Relaxed crystal structures

InTa3S6 (P-62m), relaxed in r2SCAN:
{"group": "P-62m", "cell": {"a": 5.787, "c": 7.863}, "sites": [["Ta", "3f", 0.6676, 0, 0], ["S", "6i", 0.3334, 0, 0.1971], ["In", "1b", 0, 0, 0.5]]}

In2Hf3S6 (P-31m), relaxed in r2SCAN:
{"group": "P-31m", "cell": {"a": 6.207, "c": 8.002}, "sites": [["Hf", "1a", 0, 0, 0], ["Hf", "2c", "1/3", "2/3", 0], ["S", "6k", 0.3332, 0, 0.1875], ["In", "2d", "1/3", "2/3", 0.5]]}

InHf4S8 (P-3m1), relaxed in r2SCAN:
{"group": "P-3m1", "cell": {"a": 7.238, "c": 7.87}, "sites": [["Hf", "1a", 0, 0, 0], ["Hf", "3e", 0.5, 0, 0], ["S", "6i", 0.1664, 0.8336, 0.1872], ["S", "2d", "1/3", "2/3", 0.8157], ["In", "1b", 0, 0, 0.5]]}

InZr3S6 (P-31m), relaxed in r2SCAN:
{"group": "P-31m", "cell": {"a": 6.325, "c": 7.798}, "sites": [["Zr", "1a", 0, 0, 0], ["Zr", "2c", "1/3", "2/3", 0], ["S", "6k", 0.3333, 0, 0.1911], ["In", "1b", 0, 0, 0.5]]}

In2Ta3S6 (P-62m), relaxed in r2SCAN:
{"group": "P-62m", "cell": {"a": 5.802, "c": 8.014}, "sites": [["Ta", "1a", 0, 0, 0], ["Ta", "2c", "1/3", "2/3", 0], ["S", "6i", 0.3323, 0, 0.1932], ["In", "2d", "1/3", "2/3", 0.5]]}

In2Ta3S6 (P321), relaxed in r2SCAN:
{"group": "P321", "cell": {"a": 5.794, "c": 8.508}, "sites": [["Ta", "1a", 0, 0, 0], ["Ta", "2d", "1/3", "2/3", -0.0012], ["S", "6g", 0.3326, 0.0012, 0.1822], ["In", "2d", "1/3", "2/3", 0.4248]]}

InHf4S8 (R-3m), relaxed in r2SCAN:
{"group": "R-3m", "cell": {"a": 7.238, "c": 22.83}, "sites": [["In", "3a", 0, 0, 0], ["Hf", "3b", 0, 0, 0.5], ["Hf", "9d", 0.5, 0, 0.5], ["S", "6c", 0, 0, 0.2301], ["S", "18h", 0.1666, 0.8334, 0.5646]]}

InTi4S8 (R-3m), relaxed in r2SCAN:
{"group": "R-3m", "cell": {"a": 6.843, "c": 20.579}, "sites": [["In", "3a", 0, 0, 0], ["Ti", "3b", 0, 0, 0.5], ["Ti", "9d", 0.5, 0, 0.5], ["S", "6c", 0, 0, 0.2351], ["S", "18h", 0.1673, 0.8327, 0.5699]]}

InHf4S8 (R3m), relaxed in r2SCAN:
{"group": "R3m", "cell": {"a": 7.242, "c": 23.287}, "sites": [["Hf", "3a", 0, 0, 0], ["Hf", "9b", 0.4998, 0.5002, 0.0037], ["S", "9b", 0.8354, 0.1646, 0.0657], ["S", "3a", 0, 0, 0.3994], ["S", "9b", 0.1682, 0.8318, 0.9393], ["S", "3a", 0, 0, 0.6082], ["In", "3a", 0, 0, 0.1701]]}

InHf4S8 (F-43m), relaxed in r2SCAN:
{"group": "F-43m", "cell": {"a": 10.548}, "sites": [["In", "4a", 0, 0, 0], ["Hf", "16e", 0.3837, 0.3837, 0.3837], ["S", "16e", 0.1364, 0.1364, 0.1364], ["S", "16e", 0.6223, 0.6223, 0.6223]]}

InHf4S8 (R-3m), relaxed in r2SCAN:
{"group": "R-3m", "cell": {"a": 3.622, "c": 82.107}, "sites": [["In", "3a", 0, 0, 0], ["Hf", "6c", 0, 0, 0.3881], ["Hf", "6c", 0, 0, 0.4626], ["S", "6c", 0, 0, 0.0366], ["S", "6c", 0, 0, 0.1116], ["S", "6c", 0, 0, 0.1865], ["S", "6c", 0, 0, 0.2612]]}
